Relaxed surfaces of ZrGeSb (P4/nmm)

Miller indices refer to the conventional cell with roughly a = 3.8 Å, c = 8.7 Å. A slab's termination, or an adsorbate's site, needn't be the most stable one. Unless it was free, the lattice is the bulk crystal's, which may come from another functional.

A (001) slab with Cl added as an adsorbate (ClGe4Sb4Zr4), relaxed in RPBE with the first 8 atoms held:
13
Lattice="3.8667 3.8667 0 -3.8667 3.8667 0 0 0 21.8141" pbc="T T F"
Sb -0.967 2.9 6.403
Sb 2.9 2.9 6.403
Zr 0.967 0.967 7.461
Zr 0.967 4.833 7.461
Ge -0.967 0.967 9.657
Ge -2.9 2.9 9.657
Ge 0.967 2.9 9.657
Ge -0.967 4.833 9.657
Zr -0.967 2.9 11.842
Zr 2.901 2.901 11.843
Sb 0.966 0.966 12.91
Sb 0.967 4.834 12.915
Cl 0.962 0.962 15.324

A (001) slab with Cl added as an adsorbate (ClGe4Sb4Zr4), relaxed in RPBE with the first 8 atoms held:
13
Lattice="3.8667 3.8667 0 -3.8667 3.8667 0 0 0 21.8141" pbc="T T F"
Sb -0.967 2.9 6.403
Sb 2.9 2.9 6.403
Zr 0.967 0.967 7.461
Zr 0.967 4.833 7.461
Ge -0.967 0.967 9.657
Ge -2.9 2.9 9.657
Ge 0.967 2.9 9.657
Ge -0.967 4.833 9.657
Zr 2.9 2.9 11.837
Zr -0.967 2.9 11.9
Sb 0.966 0.967 12.801
Sb 0.967 4.833 12.801
Cl -0.967 2.901 14.614
